Relaxed surfaces of AuAg2PSe4 (Pmn21)

Miller indices refer to the conventional cell with roughly a = 7.9 Å, b = 7.5 Å, c = 6.7 Å. A slab's termination, or an adsorbate's site, needn't be the most stable one. Unless it was free, the lattice is the bulk crystal's, which may come from another functional.

A (010) slab (8 Ag, 4 Au, 4 P and 16 Se atoms), relaxed in r2SCAN:
32
Lattice="6.6884 0 0 0 7.8606 0 0 0 27.1662" pbc="T T F"
Se 0.184 2.159 7.135
Se 0.184 5.702 7.135
Ag 4.544 1.753 8.282
Ag 4.544 6.108 8.282
P 0.755 3.93 8.4
Au 0.117 0 8.489
Se 2.995 3.93 8.637
Se 3.004 0 9.468
Se 6.305 3.93 10.313
Se 6.381 0 11.146
Au 3.337 3.93 11.209
P 4.14 0 11.372
Ag 0.955 2.313 11.911
Ag 0.955 5.547 11.911
Se 3.508 1.785 12.602
Se 3.508 6.076 12.602
Se 0.163 2.146 14.564
Se 0.163 5.715 14.564
Ag 4.299 1.617 15.255
Ag 4.299 6.244 15.255
P 0.796 3.93 15.794
Au 6.681 0 15.957
Se 3.037 3.93 16.021
Se 2.961 0 16.853
Se 6.348 3.93 17.699
Se 6.339 0 18.53
Au 3.461 3.93 18.677
P 4.099 0 18.766
Ag 1.2 2.178 18.884
Ag 1.2 5.683 18.884
Se 3.528 1.771 20.031
Se 3.528 6.089 20.031

A (100) slab (8 Ag, 4 Au, 4 P and 16 Se atoms), relaxed in r2SCAN with the first 12 atoms held:
32
Lattice="6.6884 0 0 0 7.3654 0 0 0 29.7259" pbc="T T F"
Se 6.345 0.439 12.898
Au 3.41 1.366 12.898
P 0.824 5.925 12.898
Se 3.06 6.143 12.898
Ag 0.996 2.016 14.518
Se 0.194 4.665 14.665
Se 3.538 2.7 15.061
Ag 4.34 5.35 15.208
Se 6.404 1.222 16.828
P 4.168 1.44 16.828
Au 0.066 6 16.828
Se 3.001 6.927 16.828
Se 3.391 2.591 6.998
Ag 3.75 4.886 7.848
Se 6.313 1.258 8.494
P 4.093 1.506 8.748
Se 2.917 6.974 8.914
Au 6.604 6.516 9.662
Ag 4.18 5.281 10.633
Se 3.501 2.628 10.666
Ag 0.987 1.696 10.926
Se 0.166 4.617 11.158
Se 3.51 2.749 18.568
Ag 4.332 5.669 18.8
Ag 0.836 2.085 19.093
Se 0.157 4.738 19.06
Au 3.26 0.849 20.064
Se 6.262 0.391 20.811
P 0.749 5.859 20.978
Se 2.969 6.107 21.231
Ag 0.406 2.479 21.878
Se 0.046 4.774 22.728

A (101) slab (16 Ag, 8 Au, 8 P and 32 Se atoms), relaxed in r2SCAN with the first 20 atoms held:
64
Lattice="10.321 0 0 0 14.7308 0 0 0 24.5879" pbc="T T F"
Se 8.548 2.7 10.99
Se 3.388 4.665 10.99
Se 8.548 10.066 10.99
Se 3.388 12.03 10.99
Ag 2.756 2.016 11.505
Ag 7.916 5.35 11.505
Ag 2.756 9.381 11.505
Ag 7.916 12.715 11.505
Se 5.345 1.222 12.027
Se 0.184 6.143 12.027
Se 5.345 8.588 12.027
Se 0.184 13.509 12.027
Au 10.278 1.366 12.294
Au 5.118 6 12.294
Au 10.278 8.731 12.294
Au 5.118 13.365 12.294
Se 1.522 2.7 13.793
Se 6.682 4.665 13.793
Se 1.522 10.066 13.793
Se 6.682 12.03 13.793
Se 0.774 4.738 8.629
Se 0.774 12.103 8.629
Se 5.711 2.806 8.654
Se 5.711 10.172 8.654
Se 6.965 7.198 8.852
Se 6.965 14.564 8.852
Au 9.024 5.994 8.996
Au 9.024 13.359 8.996
Se 2.349 0.461 9.4
Se 2.349 7.827 9.4
Ag 0.52 2.281 9.617
Ag 5.713 5.155 9.634
Ag 0.52 9.646 9.617
Ag 5.713 12.52 9.634
P 6.661 1.666 10.222
P 6.661 9.031 10.222
P 1.66 5.926 10.32
P 1.66 13.291 10.32
Se 8.283 0.341 14.371
Se 3.064 6.947 14.355
Se 8.283 7.706 14.371
Se 3.064 14.312 14.355
Ag 6.284 2.071 14.472
Ag 1.049 5.33 14.533
Ag 6.284 9.436 14.472
Ag 1.049 12.696 14.533
P 7.775 5.831 15.445
P 7.775 13.197 15.445
P 2.351 1.415 15.461
P 2.351 8.78 15.461
Ag 9.236 2.215 15.829
Ag 9.236 9.581 15.829
Ag 4.318 5.377 15.949
Ag 4.318 12.742 15.949
Se 4.191 2.643 16.148
Se 4.191 10.009 16.148
Se 9.516 4.731 16.241
Se 9.516 12.097 16.241
Au 5.421 0.684 16.866
Au 5.421 8.05 16.866
Se 1.05 1.127 17.117
Se 1.05 8.492 17.117
Se 6.535 5.97 17.34
Se 6.535 13.335 17.34

A (120) slab (16 Ag, 8 Au, 8 P and 32 Se atoms), relaxed in r2SCAN with the first 32 atoms held:
64
Lattice="6.6884 0 0 0 17.361 0 0 0 29.1275" pbc="T T F"
Ag 0.996 5.881 11.533
Au 3.41 4.138 11.632
Se 3.001 17.175 11.665
Se 3.538 6.663 11.923
Se 0.194 11.056 12.035
P 0.824 13.191 12.426
Se 3.06 13.283 12.623
Ag 0.996 2.947 12.908
Ag 4.34 10.855 12.885
Se 6.404 0.519 13.169
P 4.168 0.611 13.367
Se 3.538 2.746 13.758
Se 0.194 7.139 13.87
Se 6.345 13.988 14.127
Au 0.066 9.663 14.161
Ag 4.34 7.921 14.259
Ag 0.996 16.124 14.868
Se 3.001 10.057 15
Au 3.41 14.381 14.967
Se 3.538 16.906 15.258
Se 0.194 3.938 15.369
P 0.824 6.073 15.761
Se 3.06 6.165 15.958
Ag 4.34 3.737 16.22
Ag 0.996 13.19 16.243
Se 6.404 10.761 16.504
P 4.168 10.854 16.702
Se 3.538 12.989 17.093
Se 0.194 0.021 17.205
Au 0.066 2.545 17.496
Se 6.345 6.87 17.462
Ag 4.34 0.803 17.594
Se 0.314 3.845 7.135
Ag 4.595 4.788 8.092
Se 3.259 7.023 8.208
Au 0.452 5.98 8.305
Se 0.301 0.65 8.648
P 0.867 2.777 9.042
Se 3.094 2.955 9.315
Ag 4.628 0.82 9.841
Se 6.514 7.72 9.879
P 4.192 7.776 10.015
Ag 1.409 9.667 10.253
Se 3.891 9.943 10.271
Se 0.226 14.19 10.501
Se 6.374 3.616 10.754
Au 0.158 16.705 10.838
Ag 4.56 15.08 11.325
Ag 1.216 8.965 17.803
Au 3.502 7.339 18.289
Se 3.03 3.068 18.374
Se 3.57 9.855 18.626
Se 0.547 14.102 18.857
Ag 4.753 14.378 18.875
P 0.848 16.269 19.112
Se 3.17 16.325 19.248
Ag 1.284 5.864 19.287
Se 6.439 3.729 19.812
P 4.212 3.907 20.086
Se 3.646 6.034 20.479
Au 3.796 0.704 20.822
Se 6.603 17.022 20.92
Ag 1.251 1.896 21.035
Se 3.658 2.839 21.993
